Relaxed structures: P63/mmc Zr3Al3C5(0001) on Pnma CaSnO3(010)

10 cells of Zr3Al3C5(0001) on 3 of CaSnO3(010), with [1-100] along [100]; the film is strained by −1.1% and −1.9% in the plane and +1.0% along its normal. The learned potential PET-MAD placed the film on the substrate, for up to three pairs of terminations. DFT then relaxed up to 6 Å on each side of the interface, with the rest of the substrate held and the rest of the film rigid, and the same atoms of each slab alone.

The interface (30 Al, 50 C, 30 Ca, 90 O, 30 Sn and 30 Zr atoms), relaxed in r2SCAN+rVV10:
260
Lattice="0 5.6828 0 -16.5303 0 0 0 0 46.08" pbc="T T F"
O -13.304 2.615 6.767
O -7.794 2.615 6.767
O -2.284 2.615 6.767
O -11.492 5.455 6.769
O -5.982 5.455 6.769
O -0.472 5.455 6.769
Ca -13.647 0.353 6.957
Ca -8.137 0.353 6.957
Ca -2.627 0.353 6.957
Ca -11.146 3.196 6.957
Ca -5.636 3.196 6.957
Ca -0.126 3.196 6.957
O -15.492 1.751 8.333
O -9.982 1.751 8.333
O -4.472 1.751 8.333
O -14.812 4.591 8.334
O -9.302 4.591 8.334
O -3.792 4.591 8.334
Sn -16.512 0.011 8.725
Sn -11.002 0.011 8.725
Sn -5.492 0.011 8.725
Sn -13.792 2.852 8.724
Sn -8.282 2.852 8.724
Sn -2.772 2.852 8.724
O -12.726 1.102 9.146
O -7.216 1.102 9.146
O -1.706 1.102 9.146
O -12.067 3.944 9.146
O -6.557 3.944 9.146
O -1.047 3.944 9.146
O -15.959 0.222 10.699
O -10.449 0.222 10.699
O -4.939 0.222 10.699
Ca -11.091 2.531 10.713
Ca -5.581 2.531 10.713
Ca -0.071 2.531 10.713
O -14.346 3.063 10.699
O -8.836 3.063 10.699
O -3.326 3.063 10.699
Ca -13.705 5.372 10.713
Ca -8.195 5.372 10.713
Ca -2.684 5.372 10.713
O -12.689 1.141 12.242
O -7.178 1.141 12.242
O -1.668 1.141 12.242
O -12.107 3.982 12.242
O -6.597 3.982 12.242
O -1.087 3.982 12.242
Sn -11.02 0 12.667
Sn -5.51 0 12.667
Sn 0 0 12.667
Sn -13.775 2.841 12.667
Sn -8.265 2.841 12.667
Sn -2.755 2.841 12.667
O -15.444 1.7 13.093
O -9.934 1.7 13.093
O -4.423 1.7 13.093
O -14.862 4.542 13.093
O -9.352 4.542 13.093
O -3.842 4.542 13.093
Ca -13.853 0.306 14.639
Ca -8.342 0.306 14.639
Ca -2.832 0.306 14.639
O -13.206 2.624 14.639
O -7.695 2.624 14.639
O -2.185 2.624 14.639
Ca -16.453 3.147 14.639
Ca -10.943 3.147 14.639
Ca -5.433 3.147 14.639
O -11.59 5.465 14.639
O -6.08 5.465 14.639
O -0.57 5.465 14.639
O -15.444 1.7 16.185
O -9.934 1.7 16.185
O -4.423 1.7 16.185
O -14.862 4.542 16.185
O -9.352 4.542 16.185
O -3.842 4.542 16.185
Sn -11.02 0 16.61
Sn -5.51 0 16.61
Sn 0 0 16.61
Sn -13.775 2.841 16.61
Sn -8.265 2.841 16.61
Sn -2.755 2.841 16.61
O -12.689 1.141 17.035
O -7.178 1.141 17.035
O -1.668 1.141 17.035
O -12.107 3.982 17.035
O -6.597 3.982 17.035
O -1.087 3.982 17.035
O -15.961 0.218 18.581
O -10.45 0.218 18.581
O -4.94 0.218 18.581
Ca -11.098 2.535 18.581
Ca -5.588 2.535 18.581
Ca -0.077 2.535 18.581
O -14.345 3.059 18.581
O -8.835 3.059 18.581
O -3.325 3.059 18.581
Ca -13.698 5.377 18.581
Ca -8.188 5.377 18.581
Ca -2.678 5.377 18.581
O -1.64 1.157 20.096
O -1.054 4.002 20.147
O -7.227 1.113 20.195
O -12.671 1.158 20.169
O -12.054 3.963 20.213
O -6.642 3.953 20.169
Sn -2.731 2.871 20.543
Sn -16.498 0.023 20.552
Sn -11.019 0.014 20.576
Sn -5.522 0.007 20.559
Sn -8.307 2.812 20.571
Sn -13.77 2.87 20.594
O -3.817 4.594 20.724
O -4.462 1.757 20.75
O -15.435 1.746 20.927
O -14.796 4.611 20.908
O -9.371 4.523 20.992
O -9.937 1.676 21.073
Ca -2.75 0.352 22.17
Ca -5.538 3.136 22.25
Ca -13.857 0.368 22.52
O -2.097 2.537 22.508
Ca -16.468 3.179 22.475
Ca -10.974 3.192 22.477
O -0.604 5.484 22.537
Ca -8.274 0.178 22.555
O -13.15 2.701 22.637
O -6.112 5.351 22.553
O -11.575 5.567 22.643
O -7.808 2.49 22.685
O -4.461 1.651 23.409
O -3.704 4.474 23.356
O -15.349 1.668 23.772
O -14.993 4.528 23.801
O -9.492 4.365 23.899
Sn -3.137 2.827 24.379
Sn -4.907 5.658 24.422
Sn -16.431 0.114 24.476
Sn -13.957 2.933 24.608
Sn -11.083 5.528 24.625
Sn -8.254 2.918 24.657
O -12.752 0.873 25.203
O -9.636 1.194 25.193
O -1.502 3.473 25.298
O -11.731 3.726 25.261
O -6.496 0.63 25.372
O -3.215 0.914 25.416
O -4.751 3.76 25.46
Al -12.976 0.787 27.011
Al -11.385 3.603 27.044
Al -6.392 0.775 27.127
Al -9.615 0.87 27.057
Al -14.629 3.558 27.147
Al -1.446 3.591 27.065
Al -16.35 0.741 27.173
Al -3.086 0.785 27.164
Al -4.754 3.633 27.2
Al -7.99 3.648 27.262
C -11.292 5.534 27.746
C -16.307 2.647 27.849
C -14.636 5.502 27.779
C -12.975 2.65 27.94
C -9.689 2.721 27.854
C -8.046 5.541 27.89
C -1.441 5.489 27.924
C -6.385 2.67 27.952
C -3.083 2.678 27.953
C -4.741 5.53 27.967
Zr -14.627 1.711 29.401
Zr -11.344 1.73 29.373
Zr -8.03 1.727 29.434
Zr -4.728 1.723 29.431
Zr -1.433 1.717 29.421
Zr -16.315 4.548 29.404
Zr -12.99 4.546 29.375
Zr -9.696 4.582 29.401
Zr -3.074 4.56 29.418
Zr -6.368 4.58 29.455
C -16.293 0.763 30.699
C -12.986 0.772 30.685
C -9.694 0.781 30.699
C -6.389 0.786 30.729
C -3.068 0.783 30.726
C -14.635 3.611 30.683
C -11.345 3.621 30.684
C -8.049 3.626 30.714
C -4.73 3.627 30.734
C -1.41 3.616 30.713
Zr -16.291 2.669 32.093
Zr -12.989 2.673 32.091
Zr -9.694 2.678 32.092
Zr -6.384 2.677 32.109
Zr -3.072 2.674 32.105
Zr -14.64 5.511 32.086
Zr -11.344 5.516 32.083
Zr -8.042 5.518 32.105
Zr -4.726 5.517 32.11
Zr -1.416 5.513 32.102
C -14.646 1.724 33.499
C -11.339 1.724 33.499
C -8.033 1.724 33.499
C -4.727 1.724 33.499
C -1.421 1.724 33.499
C -16.299 4.566 33.499
C -12.992 4.566 33.499
C -9.687 4.566 33.499
C -6.38 4.566 33.499
C -3.074 4.566 33.499
Zr -16.299 0.779 34.768
Zr -12.992 0.779 34.768
Zr -9.686 0.779 34.768
Zr -6.38 0.779 34.768
Zr -3.074 0.779 34.768
Zr -14.646 3.621 34.768
Zr -11.339 3.621 34.768
Zr -8.033 3.621 34.768
Zr -4.727 3.621 34.768
Zr -1.421 3.621 34.768
C -16.297 2.671 36.2
C -12.991 2.671 36.2
C -9.685 2.671 36.2
C -6.379 2.671 36.2
C -3.073 2.671 36.2
C -14.644 5.512 36.2
C -11.338 5.512 36.2
C -8.032 5.512 36.2
C -4.726 5.512 36.2
C -1.42 5.512 36.2
Al -14.644 1.725 37.092
Al -11.338 1.725 37.092
Al -8.032 1.725 37.092
Al -4.726 1.725 37.092
Al -1.42 1.725 37.092
Al -16.297 4.566 37.092
Al -12.991 4.566 37.092
Al -9.685 4.566 37.092
Al -6.379 4.566 37.092
Al -3.073 4.566 37.092
C -14.649 1.73 39.057
C -11.343 1.73 39.057
C -8.037 1.73 39.057
C -4.731 1.73 39.057
C -1.425 1.73 39.057
C -16.302 4.572 39.057
C -12.996 4.572 39.057
C -9.69 4.572 39.057
C -6.384 4.572 39.057
C -3.078 4.572 39.057
Al -16.302 2.67 39.283
Al -12.996 2.67 39.283
Al -9.69 2.67 39.283
Al -6.384 2.67 39.283
Al -3.078 2.67 39.283
Al -14.649 5.512 39.283
Al -11.343 5.512 39.283
Al -8.037 5.512 39.283
Al -4.731 5.512 39.283
Al -1.425 5.512 39.283

The strained slab of P63/mmc Zr3Al3C5(0001) alone (30 Al, 50 C and 30 Zr atoms), relaxed in r2SCAN+rVV10:
110
Lattice="0 5.6828 0 -16.5303 0 0 0 0 25.6" pbc="T T F"
Al -16.306 0.785 6.747
Al -12.999 0.785 6.747
Al -9.694 0.785 6.747
Al -6.387 0.785 6.747
Al -3.082 0.785 6.747
Al -14.652 3.627 6.747
Al -11.347 3.626 6.747
Al -8.04 3.626 6.747
Al -4.734 3.627 6.747
Al -1.429 3.626 6.747
C -16.306 2.683 7.321
C -13 2.683 7.322
C -9.693 2.683 7.321
C -6.387 2.683 7.321
C -3.082 2.683 7.322
C -14.653 5.524 7.321
C -11.347 5.524 7.321
C -8.04 5.524 7.321
C -4.735 5.524 7.322
C -1.429 5.524 7.321
Zr -14.653 1.726 9.014
Zr -11.347 1.726 9.014
Zr -8.041 1.726 9.014
Zr -4.734 1.726 9.014
Zr -1.429 1.726 9.014
Zr -16.306 4.567 9.014
Zr -13 4.567 9.014
Zr -9.694 4.567 9.014
Zr -6.388 4.567 9.014
Zr -3.082 4.567 9.014
C -16.306 0.784 10.253
C -13 0.784 10.253
C -9.694 0.784 10.253
C -6.388 0.784 10.253
C -3.082 0.784 10.253
C -14.653 3.625 10.253
C -11.347 3.625 10.253
C -8.041 3.625 10.253
C -4.735 3.625 10.253
C -1.429 3.625 10.253
Zr -16.306 2.679 11.657
Zr -13 2.679 11.657
Zr -9.694 2.679 11.657
Zr -6.388 2.679 11.657
Zr -3.082 2.679 11.657
Zr -14.653 5.521 11.657
Zr -11.347 5.521 11.657
Zr -8.041 5.521 11.657
Zr -4.735 5.521 11.657
Zr -1.429 5.521 11.657
C -14.653 1.732 13.053
C -11.347 1.732 13.053
C -8.041 1.732 13.053
C -4.735 1.732 13.053
C -1.429 1.732 13.053
C -16.306 4.574 13.053
C -13 4.574 13.053
C -9.694 4.574 13.053
C -6.388 4.574 13.053
C -3.082 4.574 13.053
Zr -16.306 0.788 14.322
Zr -13 0.788 14.322
Zr -9.694 0.788 14.322
Zr -6.388 0.788 14.322
Zr -3.082 0.788 14.322
Zr -14.653 3.629 14.322
Zr -11.347 3.629 14.322
Zr -8.041 3.629 14.322
Zr -4.735 3.629 14.322
Zr -1.429 3.629 14.322
C -16.305 2.679 15.754
C -12.999 2.679 15.754
C -9.693 2.679 15.754
C -6.387 2.679 15.754
C -3.081 2.679 15.754
C -14.652 5.52 15.754
C -11.346 5.52 15.754
C -8.04 5.52 15.754
C -4.734 5.52 15.754
C -1.428 5.52 15.754
Al -14.652 1.733 16.646
Al -11.345 1.733 16.646
Al -8.04 1.733 16.646
Al -4.733 1.733 16.646
Al -1.427 1.733 16.646
Al -16.305 4.574 16.646
Al -12.999 4.574 16.646
Al -9.693 4.574 16.646
Al -6.386 4.574 16.646
Al -3.08 4.574 16.646
C -14.656 1.738 18.611
C -11.35 1.738 18.611
C -8.044 1.738 18.611
C -4.738 1.738 18.611
C -1.432 1.738 18.611
C -16.309 4.58 18.611
C -13.003 4.58 18.611
C -9.697 4.58 18.611
C -6.391 4.58 18.611
C -3.085 4.58 18.611
Al -16.309 2.679 18.837
Al -13.003 2.679 18.837
Al -9.697 2.679 18.837
Al -6.391 2.679 18.837
Al -3.085 2.679 18.837
Al -14.656 5.52 18.837
Al -11.35 5.52 18.837
Al -8.044 5.52 18.837
Al -4.738 5.52 18.837
Al -1.432 5.52 18.837
